Relaxed structures from a DFT study of the gas-phase oxidative addition W(CO)5 + HCl → WHCl(CO)5

They can include metastable forms and fragments. Learned potentials proposed many of the starting structures.

A free molecule (5 C, 1 Cl, 1 H, 5 O and 1 W atoms, singlet), relaxed in ωB97X-D3(BJ):
13
pbc="F F F"
W 0.097 0.097 -0.017
C 1.772 -0.551 1.063
O 2.687 -0.89 1.64
C -1.345 -1.253 0.239
O -2.181 -2.028 0.389
C 0.949 -0.234 -1.902
O 1.423 -0.404 -2.918
C -1.377 1.077 -1.144
O -2.148 1.622 -1.771
C -0.54 0.755 1.872
O -0.853 1.124 2.897
Cl 1.22 2.284 -0.094
H 0.295 -1.599 -0.253

The reactants' complex (5 C, 1 Cl, 1 H, 5 O and 1 W atoms, singlet), relaxed in ωB97X-D3(BJ):
13
pbc="F F F"
W 0.035 0.076 -0.018
C -0.467 1.871 -0.9
O -0.731 2.848 -1.432
C -1.817 -0.673 -0.512
O -2.831 -1.102 -0.822
C 0.725 -0.547 -1.756
O 1.128 -0.913 -2.772
C 1.908 0.811 0.431
O 2.962 1.202 0.641
C 0.559 -1.735 0.804
O 0.864 -2.754 1.226
Cl -0.864 0.964 2.299
H -1.47 -0.047 2.811
